Relaxed structures: Bi2Se3 on ZrSeS

In the stack, the two sheets are strained by up to about 3% to share a cell.

The stack (Bi14S9Se30Zr9), relaxed in r2SCAN+rVV10:
62
Lattice="11.0693 0 0 -5.5346 9.5863 0 0 0 27.372" pbc="T T F"
Se 1.85 1.065 6.978
Se 5.532 1.068 6.982
Se 9.221 1.067 6.976
Se 0.003 4.265 6.981
Se 3.693 4.26 6.981
Se 7.377 4.261 6.981
Se -1.844 7.454 6.985
Se 1.842 7.455 6.982
Se 5.535 7.45 6.978
Zr 7.378 0.002 8.614
Zr -1.844 3.197 8.613
Zr 1.848 3.195 8.615
Zr 5.535 3.195 8.625
Zr 0.001 6.391 8.624
Zr 3.688 6.391 8.617
Zr 7.378 6.389 8.62
Zr -5.535 9.585 8.606
Zr -1.845 9.584 8.618
S 0.004 2.127 10.007
S 3.691 2.127 10.032
S 7.384 2.135 10.026
S -1.843 5.324 10.031
S 1.847 5.324 10.032
S 5.53 5.327 10.034
S -3.697 8.517 10.021
S -0.001 8.524 10.032
S 3.685 8.525 10.012
Se 6.631 1.074 13.398
Se -0.49 2.458 13.415
Se 3.473 3.826 13.389
Se 7.424 5.191 13.392
Se 0.308 6.56 13.39
Se 4.273 7.921 13.41
Se -2.844 9.311 13.402
Bi 0.313 0.168 14.943
Bi 4.262 1.542 14.932
Bi 8.213 2.912 14.937
Bi 1.103 4.284 14.934
Bi 5.056 5.643 14.933
Bi -2.06 7.015 14.929
Bi 1.886 8.386 14.935
Se 9.006 0.625 16.869
Se 1.892 1.997 16.87
Se 5.846 3.366 16.879
Se -1.273 4.735 16.867
Se 2.68 6.103 16.872
Se 6.637 7.477 16.87
Se -0.478 8.843 16.867
Bi 6.634 1.084 18.807
Bi -0.479 2.452 18.807
Bi 3.474 3.822 18.805
Bi 7.425 5.19 18.805
Bi 0.311 6.561 18.807
Bi 4.262 7.93 18.806
Bi -2.852 9.3 18.807
Se 0.31 0.171 20.338
Se 4.264 1.54 20.34
Se 8.217 2.91 20.338
Se 1.1 4.276 20.338
Se 5.054 5.648 20.339
Se -2.062 7.018 20.337
Se 1.891 8.386 20.34
